Relaxed point defects in Y3Ir2Si3 (Cmcm)

Each is one defect in a periodic cell, named by the atoms that it adds and removes. Nearby atoms may have rearranged, and its site needn't be the most stable one. Unless it was free, the lattice is the bulk crystal's, which may come from another functional.

One interstitial He atom (HeIr8Si12Y12), relaxed in r2SCAN with the lattice free:
33
Lattice="-2.0908 -5.3544 0 -4.1791 10.7078 0 10.4478 -26.7695 -13.6653" pbc="T T T"
Si 6.235 -25.577 -13.125
Si 4.168 -20.221 -13.128
Ir 8.338 -24.496 -12.561
Ir 6.245 -19.108 -12.619
Y 6.237 -22.302 -12.107
Y 4.165 -16.914 -12.101
He 6.2 -20.944 -10.249
Y 4.066 -19.865 -10.249
Si 6.242 -17.91 -10.249
Y 2.15 -14.513 -10.249
Si 4.155 -12.456 -10.249
Y 4.165 -16.914 -8.397
Y 2.058 -11.594 -8.391
Ir 4.159 -13.788 -7.937
Ir 2.066 -8.4 -7.879
Si 2.056 -14.869 -7.373
Si -0.012 -9.513 -7.37
Si 4.157 -11.946 -6.294
Si 2.068 -6.575 -6.284
Ir 2.067 -13.017 -5.702
Ir -0.02 -7.661 -5.72
Y 2.07 -9.906 -5.254
Y -0.026 -4.543 -5.268
Si -0.022 -8.955 -3.421
Y 2.067 -6.925 -3.413
Si -2.112 -3.601 -3.412
Y -0.022 -1.571 -3.42
Y -0.019 -4.552 -1.578
Y -2.116 0.811 -1.565
Ir -2.109 -2.307 -1.113
Ir -4.202 3.045 -1.131
Si -0.022 -1.221 -0.548
Si -2.112 4.116 -0.538
